Relaxed point defects in Ca3Ga2O6 (I4/mmm)

Each is one defect in a periodic cell, named by the atoms that it adds and removes. Nearby atoms may have rearranged, and its site needn't be the most stable one. Unless it was free, the lattice is the bulk crystal's, which may come from another functional.

N in place of one O atom (Ca27Ga18NO53, charge +1), relaxed in r2SCAN:
99
Lattice="11.2979 0 0 0 11.2979 0 5.6489 5.6489 9.4787" pbc="T T T"
Ca 3.743 3.776 0.042
Ca 7.555 3.778 0.027
Ca 3.739 11.291 0.05
Ca 7.56 11.285 0.032
Ca 11.298 4.067 0.105
Ca 11.298 10.995 0.109
N 11.297 1.88 0.959
O 1.94 7.534 1.219
O 9.355 7.533 1.225
O 5.651 7.526 1.268
O 7.611 1.88 1.508
O 3.788 5.638 1.525
O 7.509 5.635 1.495
O 3.795 9.427 1.514
O 7.504 9.43 1.487
O 3.693 1.883 1.597
O 5.648 3.749 1.613
O 1.84 3.86 1.719
O 9.457 3.86 1.711
O 11.296 5.804 1.726
O 11.297 9.26 1.737
O 1.842 11.202 1.72
O 9.455 11.201 1.715
O 5.648 11.319 1.686
Ga 1.795 1.888 1.877
Ga 9.494 1.885 1.853
Ga 5.654 5.702 1.864
Ga 5.654 9.351 1.872
Ga 5.659 1.889 1.972
Ga 1.922 5.77 1.964
Ga 9.368 5.764 1.957
Ga 1.923 9.292 1.962
Ga 9.368 9.296 1.959
Ca 3.784 3.846 3.373
Ca 7.52 3.82 3.386
Ca 3.753 11.198 3.367
Ca 7.545 11.23 3.38
Ca 11.287 3.832 3.462
Ca 11.286 11.242 3.458
Ca 3.849 7.527 3.604
Ca 7.459 7.524 3.606
Ca 11.288 7.527 3.558
O 5.655 5.768 3.726
O 5.657 9.253 3.73
O 9.675 13.182 3.718
O 12.849 13.178 3.731
O 9.293 5.918 3.804
O 13.303 5.925 3.812
O 9.266 9.156 3.806
O 13.327 9.16 3.813
O 5.73 13.259 3.819
O 3.735 3.933 5.622
O 7.584 3.963 5.633
O 3.775 11.148 5.617
O 7.548 11.114 5.628
O 11.284 4.094 5.671
O 11.283 10.962 5.659
O 11.269 7.527 5.779
Ca 5.661 5.61 5.946
O 4.105 7.519 5.881
O 7.245 7.521 5.888
Ca 5.656 9.442 5.946
Ca 9.403 5.697 6.022
Ca 13.177 5.687 6.027
Ca 9.409 9.366 6.026
Ca 13.168 9.373 6.034
Ca 5.648 13.169 6.041
Ca 9.423 13.192 5.974
Ca 13.174 13.198 5.981
Ga 11.291 11.219 7.495
Ga 7.542 11.267 7.477
Ga 15.06 11.272 7.47
Ga 7.546 15.094 7.479
Ga 11.293 15.146 7.509
Ga 15.058 15.091 7.473
Ga 11.291 7.528 7.632
O 7.619 13.182 7.616
O 11.294 13.179 7.563
O 14.982 13.183 7.641
Ga 7.488 7.528 7.728
Ga 15.109 7.53 7.709
O 9.364 7.531 7.94
O 13.23 7.53 7.869
O 9.415 11.241 7.914
O 13.177 11.247 7.874
O 5.652 11.417 7.901
O 5.652 14.948 7.884
O 9.42 15.118 7.921
O 13.174 15.113 7.887
O 7.422 5.648 8.05
O 15.17 5.646 8.037
O 7.418 9.411 8.032
O 15.172 9.416 8.024
O 11.299 5.692 8.139
O 11.299 9.372 8.108
O 5.641 7.531 8.876
Ca 5.645 13.182 9.448
Ca 9.433 13.178 9.363
Ca 13.164 13.178 9.356

N in place of one O atom (Ca27Ga18NO53, charge +3), loosely relaxed in r2SCAN:
99
Lattice="11.2979 0 0 0 11.2979 0 5.6489 5.6489 9.4787" pbc="T T T"
Ca 11.272 4.151 0.028
Ca 0.015 10.91 0.023
Ca 3.755 3.758 0.109
Ca 3.766 11.295 0.109
N 11.307 1.879 1.248
O 7.568 1.88 1.299
O 1.931 7.53 1.299
O 9.351 7.536 1.297
O 7.542 5.594 1.361
O 5.682 7.531 1.372
O 7.556 9.493 1.368
O 5.65 3.743 1.587
O 9.52 3.796 1.611
O 11.288 5.777 1.646
O 1.806 11.259 1.649
O 5.65 11.322 1.594
O 9.569 11.298 1.582
O 1.756 3.772 1.651
O 3.776 5.616 1.652
O 11.297 9.289 1.652
O 3.795 9.423 1.65
O 3.753 1.891 1.917
Ga 9.338 1.9 1.903
Ga 5.706 5.672 1.861
Ga 9.365 5.724 1.896
Ga 9.381 9.349 1.89
Ga 5.711 9.391 1.866
Ga 5.723 1.884 1.986
Ga 1.889 5.74 1.977
Ga 1.904 9.319 1.982
Ga 1.894 1.861 2.093
Ca 3.882 3.904 3.405
Ca 3.88 11.142 3.397
Ca 7.534 3.823 3.462
Ca 11.234 3.836 3.485
Ca 3.857 7.532 3.54
Ca 7.511 7.538 3.543
Ca 11.259 7.53 3.51
Ca 11.22 11.235 3.491
Ca 7.542 11.256 3.469
O 5.779 5.709 3.714
O 9.286 5.79 3.732
O 9.287 9.32 3.727
O 5.785 9.353 3.718
O 9.425 13.167 3.741
O 13.186 5.857 3.819
O 13.214 9.187 3.824
O 5.976 13.194 3.82
O 12.699 13.173 3.855
O 3.815 3.954 5.609
O 3.835 11.129 5.605
O 7.621 3.935 5.676
O 11.155 3.96 5.699
O 10.963 7.538 5.721
O 7.597 11.119 5.685
O 11.16 11.093 5.702
O 4.331 7.53 5.764
O 7.552 7.538 5.79
Ca 5.719 5.61 5.938
Ca 9.373 5.678 5.935
Ca 9.374 9.391 5.933
Ca 5.719 9.451 5.94
Ca 13.06 5.569 6.001
Ca 13.052 9.486 6.006
Ca 5.695 13.169 6.039
Ca 9.402 13.192 5.965
Ca 13.092 13.179 6.055
Ga 15.07 11.273 7.435
Ga 15.074 15.09 7.439
O 13.151 7.524 7.508
Ga 14.997 7.531 7.473
Ga 11.222 11.231 7.547
Ga 7.552 11.267 7.517
Ga 7.557 15.089 7.508
Ga 11.224 15.131 7.546
Ga 7.668 7.531 7.629
Ga 11.219 7.532 7.554
O 7.625 13.178 7.682
O 11.246 13.18 7.733
O 14.991 13.182 7.667
O 13.183 11.242 7.783
O 13.183 15.125 7.788
O 5.65 11.414 7.903
O 5.658 14.944 7.893
O 7.31 5.733 7.957
O 11.303 5.684 8.041
O 15.236 5.739 8
O 7.29 9.322 7.98
O 15.214 9.326 7.993
O 11.307 9.38 8.044
O 9.363 11.185 8.077
O 9.367 15.166 8.076
O 9.413 7.531 8.227
Ca 13.175 13.182 9.347
Ca 13.199 5.654 9.407
O 5.744 7.532 9.442
Ca 13.192 9.422 9.417
Ca 5.649 13.18 9.446
Ca 9.426 13.182 9.435

N in place of one O atom (Ca27Ga18NO53, atomic moments summing to 0.7 μB), loosely relaxed in r2SCAN:
99
Lattice="11.2979 0 0 0 11.2979 0 5.6489 5.6489 9.4787" pbc="T T T"
Ca 3.767 3.763 0.023
Ca 7.532 3.765 0.031
Ca 11.298 3.782 0.01
Ca 3.766 11.298 0.043
Ca 7.533 11.3 0.048
Ca 11.299 11.287 0.031
O 1.902 7.526 1.262
O 5.65 7.531 1.3
O 9.397 7.53 1.267
O 3.778 1.881 1.466
O 7.522 1.878 1.483
O 3.763 5.648 1.516
O 7.533 5.653 1.545
O 11.298 5.688 1.537
O 3.765 9.411 1.521
O 7.534 9.414 1.548
O 11.301 9.379 1.521
O 5.649 3.793 1.649
N 11.3 1.883 1.705
O 1.848 3.795 1.687
O 9.446 3.797 1.693
O 5.646 11.276 1.737
O 9.446 11.269 1.75
O 1.858 11.267 1.752
Ga 1.895 5.711 1.889
Ga 5.644 5.703 1.895
Ga 9.404 5.713 1.896
Ga 1.896 9.34 1.898
Ga 9.406 9.342 1.904
Ga 5.645 9.357 1.917
Ga 5.646 1.896 1.973
Ga 1.915 1.89 2.053
Ga 9.388 1.894 2.059
Ca 11.302 3.984 3.429
Ca 11.302 11.06 3.425
Ca 3.783 3.786 3.461
Ca 7.513 3.78 3.459
Ca 3.783 7.527 3.508
Ca 7.507 7.526 3.507
Ca 11.299 7.518 3.499
Ca 3.771 11.311 3.452
Ca 7.525 11.316 3.452
O 5.634 5.835 3.743
O 13.156 5.823 3.748
O 9.451 5.826 3.755
O 5.635 9.17 3.758
O 9.474 9.202 3.761
O 13.134 9.193 3.756
O 5.643 13.225 3.84
O 9.075 13.213 3.896
O 13.53 13.216 3.888
O 11.323 11.197 5.643
O 11.31 3.91 5.662
O 3.809 4.1 5.676
O 7.483 4.106 5.672
O 11.312 7.484 5.738
O 3.791 10.964 5.658
O 7.499 10.957 5.654
O 3.757 7.516 5.753
O 7.536 7.514 5.751
Ca 5.643 5.722 5.982
Ca 9.391 5.718 6.001
Ca 13.209 5.721 5.997
Ca 5.646 9.349 5.989
Ca 9.376 9.341 6.012
Ca 13.217 9.341 6.006
Ca 5.648 13.229 6.065
Ca 9.459 13.194 6.072
Ca 13.139 13.181 6.064
Ga 7.525 11.238 7.486
Ga 11.304 11.248 7.501
Ga 15.07 11.237 7.492
Ga 7.524 15.138 7.505
Ga 11.301 15.125 7.522
Ga 15.066 15.136 7.51
Ga 7.529 7.527 7.619
Ga 11.302 7.522 7.592
Ga 15.067 7.527 7.621
O 7.535 13.181 7.578
O 15.06 13.182 7.579
O 11.3 13.19 7.737
O 5.65 7.534 7.919
O 9.423 7.529 7.885
O 13.176 7.528 7.907
O 5.649 11.311 7.929
O 9.412 11.304 7.872
O 13.189 11.304 7.904
O 5.648 15.049 7.935
O 9.404 15.065 7.875
O 13.191 15.067 7.897
O 11.3 9.41 8.023
O 11.298 5.648 8.101
O 7.534 5.667 8.133
O 15.064 5.667 8.134
O 7.54 9.397 8.089
O 15.059 9.396 8.091
Ca 5.649 13.18 9.403
Ca 9.434 13.181 9.383
Ca 13.165 13.182 9.389

N in place of one O atom (Ca27Ga18NO53, charge +2, atomic moments summing to 0.7 μB), loosely relaxed in r2SCAN:
99
Lattice="11.2979 0 0 0 11.2979 0 5.6489 5.6489 9.4787" pbc="T T T"
Ca 7.54 3.766 0.028
Ca 7.542 7.526 0.025
Ca 3.749 3.663 0.066
Ca 11.284 3.76 0.099
Ca 11.27 7.544 0.122
Ca 3.76 7.632 0.072
Ca 3.792 11.298 0.073
Ca 7.512 11.298 0.065
Ca 11.303 11.295 0.136
O 3.747 5.648 1.302
O 7.502 1.892 1.42
O 9.411 3.792 1.447
O 7.498 9.408 1.408
O 3.764 1.834 1.54
O 1.868 3.763 1.475
O 5.622 3.77 1.462
O 7.491 5.643 1.548
O 1.869 7.536 1.484
O 5.628 7.524 1.484
O 9.4 7.506 1.486
O 3.77 9.466 1.528
O 9.385 11.298 1.701
O 11.27 1.882 1.756
O 11.302 5.652 1.807
O 11.266 9.413 1.781
O 1.845 11.297 1.829
O 5.682 11.301 1.806
Ga 1.927 5.646 1.915
Ga 5.61 5.645 1.857
Ga 1.906 1.921 2.03
Ga 5.658 1.923 1.957
Ga 9.339 1.941 1.97
Ga 9.373 5.645 1.968
Ga 1.912 9.38 2.032
Ga 5.662 9.378 1.958
Ga 9.331 9.361 1.989
Ca 11.202 11.309 3.318
Ca 3.805 3.815 3.507
Ca 7.477 3.829 3.497
Ca 11.352 3.794 3.461
Ca 3.815 7.481 3.507
Ca 7.48 7.459 3.49
Ca 11.366 7.5 3.459
Ca 3.829 11.29 3.451
Ca 7.567 11.307 3.503
O 5.571 5.639 3.729
O 9.22 5.633 3.813
O 13.342 5.653 3.781
O 5.595 9.194 3.795
O 9.088 9.268 3.81
O 9.135 13.349 3.796
O 5.607 13.414 3.791
O 13.323 9.118 3.853
O 13.282 13.491 3.85
O 10.283 11.297 5.478
N 11.664 11.293 5.611
O 11.157 3.842 5.703
O 11.157 7.46 5.7
O 3.721 11.348 5.704
O 7.032 11.3 5.662
O 7.441 3.839 5.79
O 3.878 3.894 5.773
O 3.878 7.36 5.768
O 7.438 7.445 5.788
Ca 5.647 5.64 5.961
Ca 9.409 5.648 6.006
Ca 13.274 5.645 6.017
Ca 9.337 9.152 6.006
Ca 5.661 9.281 5.972
Ca 13.408 9.346 6.023
Ca 5.635 13.296 5.964
Ca 13.398 13.27 6.02
Ca 9.342 13.444 6.006
Ga 11.279 7.506 7.542
Ga 7.256 11.304 7.469
Ga 11.581 11.294 7.536
Ga 11.28 15.1 7.545
Ga 7.526 7.47 7.641
Ga 15.117 7.498 7.617
Ga 15.136 11.306 7.561
Ga 7.528 15.105 7.641
Ga 15.112 15.093 7.628
O 13.142 7.648 7.826
O 15.139 9.375 7.791
O 13.133 14.967 7.832
O 7.76 9.572 7.851
O 11.038 9.58 7.876
O 7.786 13.025 7.858
O 11.053 13.011 7.882
O 15.095 13.229 7.866
O 9.406 7.501 7.958
O 9.415 15.096 7.959
O 15.045 5.646 8.122
O 11.334 5.658 8.071
O 5.711 7.572 8.137
O 13.332 11.278 8.091
O 5.711 15.007 8.136
O 7.53 5.64 8.163
O 5.575 11.315 8.265

Cu in place of one Ca atom (Ca26CuGa18O54, charge -1), loosely relaxed in r2SCAN:
99
Lattice="11.2979 0 0 0 11.2979 0 5.6489 5.6489 9.4787" pbc="T T T"
Ca 3.841 11.298 0.053
Ca 7.563 11.299 0.063
Ca 11.25 11.299 0.218
O 5.611 3.731 1.344
O 7.482 5.649 1.264
O 1.919 3.803 1.36
O 9.4 3.793 1.352
O 1.919 7.495 1.375
O 9.403 7.505 1.358
O 5.61 7.564 1.351
O 7.546 1.897 1.47
O 11.32 1.974 1.543
O 3.81 5.647 1.543
O 11.32 9.325 1.541
O 7.548 9.4 1.463
O 3.7 1.755 1.621
O 3.701 9.543 1.63
O 11.285 5.647 1.743
O 9.36 11.298 1.732
Ga 5.667 5.647 1.797
Ga 9.363 5.648 1.83
O 5.708 11.297 1.798
Ga 5.671 1.934 1.944
Ga 1.902 5.647 1.892
Ga 5.671 9.363 1.943
Ga 9.451 1.909 1.993
Ga 9.453 9.386 1.99
Ga 1.838 1.945 2.115
Ga 1.835 9.359 2.121
O 1.721 11.3 2.445
Ca 3.89 11.303 3.407
Ca 7.606 11.273 3.408
Ca 7.512 3.822 3.489
Ca 11.265 3.825 3.467
Ca 3.788 3.863 3.468
Ca 3.782 7.435 3.464
Ca 7.513 7.469 3.491
Ca 11.267 7.466 3.465
O 5.75 5.648 3.665
O 9.187 5.647 3.685
O 13.321 5.65 3.749
O 9.256 2.262 3.791
O 9.237 9.055 3.792
O 5.706 9.172 3.786
O 5.681 13.438 3.785
O 13.24 2.468 3.884
O 13.235 8.833 3.889
Cu 11.865 11.305 3.985
O 10.891 11.299 5.546
O 4.099 11.295 5.604
O 7.519 11.326 5.636
O 3.895 3.967 5.728
O 11.214 4.021 5.699
O 3.91 7.341 5.726
O 11.2 7.283 5.698
O 7.503 3.995 5.774
O 7.503 7.281 5.771
Ca 5.674 5.645 5.936
Ca 9.375 5.646 5.912
Ca 13.191 5.646 5.96
Ca 5.676 9.361 6.017
Ca 9.391 9.39 5.983
Ca 5.691 13.227 6.013
Ca 9.377 13.194 5.978
Ca 13.243 9.275 6.061
Ca 13.238 13.333 6.059
Ga 11.265 11.302 7.389
Ga 15.124 11.298 7.435
Ga 11.276 7.461 7.538
Ga 7.539 11.298 7.501
O 13.179 11.3 7.542
Ga 11.278 15.137 7.538
Ga 7.528 7.448 7.627
Ga 15.123 7.463 7.574
Ga 7.528 15.143 7.632
Ga 15.121 15.134 7.576
O 7.549 9.384 7.73
O 11.314 9.398 7.712
O 11.313 13.203 7.716
O 13.196 7.512 7.789
O 15.066 9.408 7.779
O 7.548 13.212 7.765
O 15.067 13.188 7.778
O 13.197 15.086 7.8
O 5.666 7.531 8.029
O 9.418 7.504 7.984
O 5.685 11.297 8.045
O 9.415 11.299 7.984
O 5.662 15.069 8.026
O 9.422 15.097 7.981
O 11.336 5.652 8.192
O 15.085 5.652 8.192
O 7.524 5.647 8.368
Ca 9.396 9.404 9.425
Ca 13.186 9.372 9.387
Ca 9.393 13.193 9.427
Ca 13.186 13.223 9.387
Ca 5.665 9.42 9.468
Ca 5.669 13.176 9.468

Cu in place of one Ca atom (Ca26CuGa18O54, charge +1), loosely relaxed in r2SCAN:
99
Lattice="11.2979 0 0 0 11.2979 0 5.6489 5.6489 9.4787" pbc="T T T"
Ca 11.297 3.756 0.117
Ca 11.298 7.541 0.118
Ca 3.757 11.297 0.118
Ca 7.542 11.298 0.119
O 5.648 3.775 1.343
O 3.776 5.647 1.345
O 7.522 5.647 1.349
O 3.775 1.895 1.441
O 7.522 1.896 1.441
O 1.896 3.774 1.436
O 9.401 3.777 1.438
O 1.896 7.522 1.443
O 5.648 7.521 1.35
O 9.402 7.522 1.442
O 3.778 9.401 1.44
O 7.523 9.401 1.439
Ga 5.647 5.646 1.751
O 11.298 5.646 1.819
O 5.648 11.298 1.819
Ga 5.648 1.938 1.89
O 11.298 1.965 1.913
Ga 1.939 5.646 1.888
Ga 9.36 5.648 1.892
O 11.3 9.333 1.923
Ga 5.65 9.359 1.891
O 1.966 11.298 1.92
O 9.334 11.299 1.917
Ga 1.911 1.911 2.007
Ga 9.387 1.912 2.004
Ga 1.913 9.387 2.008
Ga 9.387 9.387 2.005
Ca 11.298 11.3 3.27
Ca 11.3 3.79 3.445
Ca 11.301 7.498 3.442
Ca 3.796 11.292 3.444
Ca 7.504 11.293 3.441
Ca 3.803 3.804 3.463
Ca 7.494 3.801 3.461
Ca 3.805 7.491 3.462
Ca 7.493 7.493 3.461
O 5.648 5.647 3.603
O 9.177 5.649 3.74
O 13.414 5.649 3.738
O 5.648 9.183 3.741
O 5.646 13.419 3.739
O 9.167 9.181 3.851
O 13.427 9.174 3.853
O 9.18 13.424 3.852
O 13.415 13.43 3.852
O 11.301 11.297 5.569
O 11.3 3.996 5.68
Ca 5.65 5.646 5.743
O 11.3 7.307 5.679
O 3.995 11.302 5.679
O 7.307 11.301 5.679
O 3.961 3.956 5.757
O 7.338 3.958 5.756
O 3.963 7.332 5.755
O 7.338 7.332 5.753
Ca 13.187 5.649 5.926
Ca 9.412 5.65 5.926
Ca 5.65 9.41 5.929
Ca 5.651 13.186 5.925
Ca 9.406 9.405 6.031
Ca 13.191 9.409 6.032
Ca 9.406 13.193 6.032
Ca 13.189 13.189 6.03
Ga 11.299 11.299 7.426
Ga 11.298 7.446 7.529
Ga 7.445 11.298 7.529
Ga 15.152 11.297 7.529
Ga 11.298 15.152 7.53
Ga 7.517 7.516 7.571
Ga 15.078 7.517 7.573
Ga 7.517 15.077 7.575
Ga 15.078 15.077 7.576
O 9.379 7.462 7.816
O 13.217 7.462 7.814
O 7.461 9.378 7.812
O 11.298 9.376 7.764
O 15.134 9.378 7.812
O 9.376 11.297 7.765
O 13.221 11.298 7.769
O 7.462 13.217 7.818
O 11.299 13.222 7.769
O 15.135 13.217 7.819
O 9.378 15.135 7.815
O 13.217 15.135 7.816
O 11.298 5.651 8.218
O 5.65 11.298 8.218
O 15.166 5.648 8.297
O 7.43 5.65 8.297
O 5.65 7.432 8.295
O 5.648 15.168 8.299
Cu 5.649 5.651 8.643
Ca 9.403 9.403 9.419
Ca 13.192 9.403 9.421
Ca 9.404 13.191 9.421
Ca 13.191 13.19 9.424

Cu in place of one Ca atom (Ca26CuGa18O54, atomic moments summing to 1 μB), loosely relaxed in r2SCAN:
99
Lattice="11.2979 0 0 0 11.2979 0 5.6489 5.6489 9.4787" pbc="T T T"
Ca 3.727 3.75 0.015
Ca 7.547 7.535 0.024
Ca 3.748 7.538 0.062
Ca 3.751 11.303 0.066
Ca 7.475 11.299 0.071
O 11.255 5.648 1.247
O 11.285 1.906 1.278
O 5.69 3.751 1.337
O 11.295 9.396 1.283
O 9.408 3.75 1.428
O 1.841 3.783 1.367
O 7.564 5.651 1.499
O 1.858 7.502 1.492
O 7.585 1.83 1.624
O 5.688 7.524 1.641
O 3.749 9.388 1.615
O 1.945 11.306 1.624
O 5.617 11.316 1.619
O 3.742 1.93 1.662
O 3.776 5.625 1.714
O 9.416 7.537 1.707
O 7.591 9.468 1.703
Ga 1.817 5.623 1.841
Ga 5.643 1.932 1.942
Ga 5.672 5.596 1.931
Ga 9.455 5.613 1.869
Ga 1.774 1.884 1.964
Ga 9.502 1.923 1.953
Ga 1.781 9.44 1.989
Ga 5.639 9.405 2.003
Ga 9.533 9.401 2.046
O 9.482 11.31 2.15
Ca 7.552 7.38 3.392
Ca 3.65 7.516 3.414
Ca 3.734 11.301 3.386
Ca 7.348 11.342 3.433
Ca 3.668 3.765 3.452
Ca 7.594 3.778 3.46
Ca 11.318 3.793 3.536
Ca 11.349 7.485 3.513
O 9.473 5.526 3.73
O 13.003 5.604 3.705
O 13.16 2.27 3.758
O 5.851 5.508 3.772
O 13.218 9.095 3.795
O 5.711 13.247 3.808
O 9.638 13.356 3.825
O 9.852 9.381 3.899
O 5.595 9.54 3.857
Cu 10.312 11.356 3.951
O 7.675 7.5 5.643
O 7.93 11.326 5.604
O 3.381 11.417 5.592
O 11.246 11.5 5.641
O 7.667 3.762 5.694
O 3.702 3.871 5.732
O 3.753 7.225 5.677
O 11.262 7.238 5.719
O 11.299 3.828 5.783
Ca 13.073 13.208 5.938
Ca 5.624 5.62 5.994
Ca 9.449 5.613 5.98
Ca 13.119 5.628 5.954
Ca 13.082 9.562 5.953
Ca 5.6 13.32 6.05
Ca 5.646 9.299 6.068
Ca 9.373 9.344 6.084
Ca 9.424 13.287 6.073
Ga 7.578 11.315 7.426
Ga 14.999 11.336 7.414
Ga 7.562 7.496 7.507
Ga 11.294 7.485 7.549
Ga 15.02 7.456 7.523
O 5.633 11.308 7.452
Ga 11.248 11.334 7.541
Ga 7.56 15.08 7.547
O 11.296 9.411 7.633
Ga 11.291 15.084 7.64
Ga 15.023 15.109 7.598
O 5.654 7.494 7.747
O 15.06 9.404 7.732
O 7.497 9.424 7.794
O 5.656 15.098 7.757
O 7.51 13.167 7.897
O 7.566 5.653 7.979
O 13.163 7.506 7.983
O 9.419 7.567 8.018
O 13.133 11.298 7.957
O 11.285 13.198 7.995
O 15.079 13.19 7.981
O 9.403 15.041 8.023
O 13.17 15.075 8.032
O 11.272 5.64 8.101
O 9.421 11.282 8.088
O 15.064 5.644 8.249
Ca 5.633 9.398 9.353
Ca 13.213 9.41 9.414
Ca 5.661 13.196 9.41
Ca 5.737 5.654 9.477
